Relaxed structures: Fm-3m Al(111) on Pnma BaBr2(100)

14 cells of Al(111) on 2 of BaBr2(100), with [1-21] along [010]; the film is strained by +1.4% and +0.8% in the plane and −0.7% along its normal. The learned potential PET-MAD placed the film on the substrate, for up to three pairs of terminations. DFT then relaxed up to 6 Å on each side of the interface, with the rest of the substrate held and the rest of the film rigid, and the same atoms of each slab alone.

The interface (Al84Ba20Br40), relaxed in r2SCAN+rVV10:
144
Lattice="4.9392 0 0 0 19.8478 0 0 0 48" pbc="T T F"
Br 1.23 3.157 7.243
Br 1.23 13.081 7.243
Br 1.233 9.136 7.501
Br 1.233 19.059 7.501
Ba 3.701 1.277 8.55
Ba 3.701 11.201 8.55
Ba 1.237 6.182 8.858
Ba 1.237 16.105 8.858
Br 3.708 4.383 9.675
Br 3.708 14.307 9.675
Br 3.709 8.252 10.443
Br 3.709 18.176 10.443
Br 1.233 1.644 11.021
Br 1.233 11.567 11.021
Br 1.234 5.674 12.044
Br 1.234 15.598 12.044
Ba 3.704 3.784 12.891
Ba 1.235 8.746 12.872
Ba 3.704 13.708 12.891
Ba 1.235 18.67 12.872
Br 3.704 0.692 13.756
Br 3.704 10.616 13.756
Br 3.704 6.655 14.71
Br 3.704 16.579 14.71
Br 1.235 3.269 15.173
Br 1.235 13.193 15.173
Br 1.235 9.232 16.127
Br 1.235 19.155 16.127
Ba 3.704 1.178 17.012
Ba 1.235 6.14 16.992
Ba 3.704 11.102 17.012
Ba 1.235 16.064 16.992
Br 3.704 4.269 17.877
Br 3.704 14.193 17.877
Br 3.704 8.231 18.831
Br 3.704 18.155 18.831
Br 1.235 1.693 19.294
Br 1.235 11.617 19.294
Br 1.235 5.654 20.248
Br 1.235 15.578 20.248
Ba 3.704 3.784 21.132
Ba 1.235 8.746 21.113
Ba 3.704 13.708 21.132
Ba 1.235 18.67 21.113
Br 3.706 0.701 22.007
Br 3.705 10.634 21.965
Br 3.707 6.695 22.888
Br 3.708 16.596 22.874
Br 1.237 3.273 23.447
Br 1.238 13.183 23.45
Br 1.238 9.366 24.317
Br 1.239 19.275 24.374
Ba 1.241 6.196 25.245
Ba 3.708 11.128 25.213
Ba 1.241 16.07 25.22
Ba 3.709 1.194 25.286
Br 3.71 4.268 26.123
Br 3.711 14.139 26.191
Br 3.709 8.085 26.531
Br 3.712 17.804 26.523
Al 1.262 1.553 29.297
Al 3.713 8.599 29.279
Al 1.246 10.028 29.345
Al 3.724 11.453 29.348
Al 3.713 14.321 29.349
Al 3.714 17.154 29.295
Al 3.725 0.148 29.398
Al 3.725 2.968 29.387
Al 1.252 4.378 29.399
Al 3.726 5.776 29.447
Al 1.242 7.185 29.427
Al 1.244 12.888 29.369
Al 1.238 15.738 29.387
Al 1.242 18.573 29.428
Al 0.419 0.136 31.693
Al 2.879 1.542 31.677
Al 0.415 2.953 31.694
Al 2.879 4.38 31.719
Al 0.416 5.795 31.72
Al 2.88 7.226 31.706
Al 0.394 8.635 31.691
Al 2.878 10.044 31.667
Al 0.415 11.461 31.664
Al 2.879 12.887 31.683
Al 0.402 14.308 31.689
Al 2.875 15.726 31.687
Al 0.395 17.133 31.694
Al 2.884 18.542 31.7
Al 2.045 0.125 33.999
Al 4.514 1.542 33.999
Al 2.045 2.96 33.999
Al 4.514 4.378 33.999
Al 2.045 5.795 33.999
Al 4.514 7.213 33.999
Al 2.045 8.631 33.999
Al 4.514 10.048 33.999
Al 2.045 11.466 33.999
Al 4.514 12.884 33.999
Al 2.045 14.302 33.999
Al 4.514 15.719 33.999
Al 2.045 17.137 33.999
Al 4.514 18.555 33.999
Al 3.691 0.125 36.28
Al 1.222 1.542 36.28
Al 3.691 2.96 36.28
Al 1.222 4.378 36.28
Al 3.691 5.795 36.28
Al 1.222 7.213 36.28
Al 3.691 8.631 36.28
Al 1.222 10.048 36.28
Al 3.691 11.466 36.28
Al 1.222 12.884 36.28
Al 3.691 14.302 36.28
Al 1.222 15.719 36.28
Al 3.691 17.137 36.28
Al 1.222 18.555 36.28
Al 0.4 0.12 38.557
Al 2.869 1.538 38.557
Al 0.4 2.956 38.557
Al 2.869 4.373 38.557
Al 0.4 5.791 38.557
Al 2.869 7.209 38.557
Al 0.4 8.626 38.557
Al 2.869 10.044 38.557
Al 0.4 11.462 38.557
Al 2.869 12.879 38.557
Al 0.4 14.297 38.557
Al 2.869 15.715 38.557
Al 0.4 17.133 38.557
Al 2.869 18.55 38.557
Al 2.045 0.114 40.86
Al 4.515 1.532 40.86
Al 2.045 2.95 40.86
Al 4.515 4.367 40.86
Al 2.045 5.785 40.86
Al 4.515 7.203 40.86
Al 2.045 8.62 40.86
Al 4.515 10.038 40.86
Al 2.045 11.456 40.86
Al 4.515 12.873 40.86
Al 2.045 14.291 40.86
Al 4.515 15.709 40.86
Al 2.045 17.127 40.86
Al 4.515 18.544 40.86

The strained slab of Fm-3m Al(111) alone (Al84), relaxed in r2SCAN+rVV10:
84
Lattice="4.9392 0 0 0 19.8478 0 0 0 25.6" pbc="T T F"
Al 3.734 0.125 7.043
Al 1.265 1.543 7.043
Al 3.734 2.961 7.043
Al 1.265 4.378 7.043
Al 3.734 5.796 7.043
Al 1.265 7.214 7.043
Al 3.734 8.631 7.043
Al 1.265 10.049 7.043
Al 3.734 11.467 7.043
Al 1.265 12.884 7.043
Al 3.734 14.302 7.043
Al 1.265 15.72 7.043
Al 3.734 17.137 7.043
Al 1.265 18.555 7.043
Al 0.428 0.125 9.359
Al 2.898 1.543 9.359
Al 0.428 2.96 9.359
Al 2.898 4.378 9.359
Al 0.428 5.796 9.359
Al 2.898 7.213 9.359
Al 0.428 8.631 9.359
Al 2.898 10.049 9.359
Al 0.428 11.467 9.359
Al 2.898 12.884 9.359
Al 0.428 14.302 9.359
Al 2.898 15.72 9.359
Al 0.428 17.137 9.359
Al 2.898 18.555 9.359
Al 2.067 0.124 11.66
Al 4.537 1.542 11.66
Al 2.067 2.96 11.66
Al 4.537 4.377 11.66
Al 2.067 5.795 11.66
Al 4.537 7.213 11.66
Al 2.067 8.63 11.66
Al 4.537 10.048 11.66
Al 2.067 11.466 11.66
Al 4.537 12.883 11.66
Al 2.067 14.301 11.66
Al 4.537 15.719 11.66
Al 2.067 17.137 11.66
Al 4.537 18.554 11.66
Al 3.713 0.124 13.941
Al 1.244 1.542 13.941
Al 3.713 2.96 13.941
Al 1.244 4.377 13.941
Al 3.713 5.795 13.941
Al 1.244 7.213 13.941
Al 3.713 8.63 13.941
Al 1.244 10.048 13.941
Al 3.713 11.466 13.941
Al 1.244 12.883 13.941
Al 3.713 14.301 13.941
Al 1.244 15.719 13.941
Al 3.713 17.137 13.941
Al 1.244 18.554 13.941
Al 0.422 0.12 16.218
Al 2.891 1.538 16.218
Al 0.422 2.955 16.218
Al 2.891 4.373 16.218
Al 0.422 5.791 16.218
Al 2.891 7.208 16.218
Al 0.422 8.626 16.218
Al 2.891 10.044 16.218
Al 0.422 11.461 16.218
Al 2.891 12.879 16.218
Al 0.422 14.297 16.218
Al 2.891 15.715 16.218
Al 0.422 17.132 16.218
Al 2.891 18.55 16.218
Al 2.067 0.114 18.521
Al 4.537 1.532 18.521
Al 2.067 2.949 18.521
Al 4.537 4.367 18.521
Al 2.067 5.785 18.521
Al 4.537 7.202 18.521
Al 2.067 8.62 18.521
Al 4.537 10.038 18.521
Al 2.067 11.456 18.521
Al 4.537 12.873 18.521
Al 2.067 14.291 18.521
Al 4.537 15.709 18.521
Al 2.067 17.126 18.521
Al 4.537 18.544 18.521

The interface (Al84Ba20Br40), relaxed in r2SCAN+rVV10:
144
Lattice="4.9392 0 0 0 19.8478 0 0 0 48" pbc="T T F"
Br 3.713 6.532 6.722
Br 3.713 16.456 6.722
Br 1.242 9.693 7.59
Br 1.242 19.617 7.59
Ba 1.242 6.434 8.645
Ba 1.242 16.358 8.645
Ba 3.71 1.099 9.03
Ba 3.71 11.023 9.03
Br 3.703 4.207 9.601
Br 3.703 14.131 9.601
Br 3.707 8.261 10.659
Br 3.707 18.185 10.659
Br 1.238 1.682 11.213
Br 1.238 11.606 11.213
Br 1.235 5.663 12.003
Br 1.235 15.587 12.003
Ba 3.704 3.784 12.969
Ba 1.235 8.746 12.95
Ba 3.704 13.708 12.969
Ba 1.235 18.67 12.95
Br 3.704 0.692 13.834
Br 3.704 10.616 13.834
Br 3.704 6.655 14.789
Br 3.704 16.579 14.789
Br 1.235 3.269 15.251
Br 1.235 13.193 15.251
Br 1.235 9.232 16.206
Br 1.235 19.155 16.206
Ba 3.704 1.178 17.09
Ba 1.235 6.14 17.071
Ba 3.704 11.102 17.09
Ba 1.235 16.064 17.071
Br 3.704 4.269 17.955
Br 3.704 14.193 17.955
Br 3.704 8.231 18.909
Br 3.704 18.155 18.909
Br 1.235 1.693 19.372
Br 1.235 11.617 19.372
Br 1.235 5.654 20.326
Br 1.235 15.578 20.326
Ba 3.704 3.784 21.211
Ba 1.235 8.746 21.191
Ba 3.704 13.708 21.211
Ba 1.235 18.67 21.191
Br 3.705 0.689 22.058
Br 3.705 10.604 22.086
Br 3.707 6.643 23.005
Br 3.704 16.561 22.973
Br 1.235 13.205 23.439
Br 1.236 3.286 23.452
Br 1.235 19.05 24.5
Br 1.238 9.152 24.59
Ba 3.705 1.399 25.233
Ba 1.234 15.972 25.235
Ba 1.24 6.04 25.28
Ba 3.709 11.366 25.262
Br 3.709 4.5 26.392
Br 3.704 14.494 26.375
Br 1.235 1.679 27.096
Br 1.24 11.846 27.098
Al 1.244 0.829 29.939
Al 3.715 5.063 29.931
Al 1.247 6.481 29.907
Al 3.72 7.905 29.912
Al 1.242 12.159 29.904
Al 1.246 14.983 29.949
Al 3.72 16.412 29.935
Al 1.249 17.838 29.901
Al 3.714 19.27 29.934
Al 3.71 2.251 30.025
Al 1.245 3.664 30.007
Al 1.25 9.321 29.967
Al 3.71 10.738 29.997
Al 3.71 13.566 29.983
Al 0.412 7.904 32.25
Al 0.413 16.413 32.249
Al 2.879 17.831 32.243
Al 2.869 0.813 32.284
Al 0.408 2.229 32.297
Al 2.88 3.66 32.298
Al 0.408 5.074 32.271
Al 2.88 6.487 32.251
Al 2.883 9.317 32.272
Al 0.408 10.749 32.281
Al 2.863 12.16 32.283
Al 0.406 13.569 32.278
Al 2.878 14.992 32.272
Al 0.406 19.248 32.26
Al 4.511 0.816 34.577
Al 2.042 2.234 34.577
Al 4.511 3.652 34.577
Al 2.042 5.07 34.577
Al 4.511 6.487 34.577
Al 2.042 7.905 34.577
Al 4.511 9.323 34.577
Al 2.042 10.74 34.577
Al 4.511 12.158 34.577
Al 2.042 13.576 34.577
Al 4.511 14.993 34.577
Al 2.042 16.411 34.577
Al 4.511 17.829 34.577
Al 2.042 19.247 34.577
Al 1.218 0.816 36.858
Al 3.688 2.234 36.858
Al 1.218 3.652 36.858
Al 3.688 5.07 36.858
Al 1.218 6.487 36.858
Al 3.688 7.905 36.858
Al 1.218 9.323 36.858
Al 3.688 10.74 36.858
Al 1.218 12.158 36.858
Al 3.688 13.576 36.858
Al 1.218 14.993 36.858
Al 3.688 16.411 36.858
Al 1.218 17.829 36.858
Al 3.688 19.247 36.858
Al 2.866 0.812 39.135
Al 0.397 2.23 39.135
Al 2.866 3.647 39.135
Al 0.397 5.065 39.135
Al 2.866 6.483 39.135
Al 0.397 7.901 39.135
Al 2.866 9.318 39.135
Al 0.397 10.736 39.135
Al 2.866 12.154 39.135
Al 0.397 13.571 39.135
Al 2.866 14.989 39.135
Al 0.397 16.407 39.135
Al 2.866 17.824 39.135
Al 0.397 19.242 39.135
Al 4.512 0.806 41.439
Al 2.042 2.224 41.439
Al 4.512 3.642 41.439
Al 2.042 5.059 41.439
Al 4.512 6.477 41.439
Al 2.042 7.895 41.439
Al 4.512 9.312 41.439
Al 2.042 10.73 41.439
Al 4.512 12.148 41.439
Al 2.042 13.565 41.439
Al 4.512 14.983 41.439
Al 2.042 16.401 41.439
Al 4.512 17.819 41.439
Al 2.042 19.236 41.439
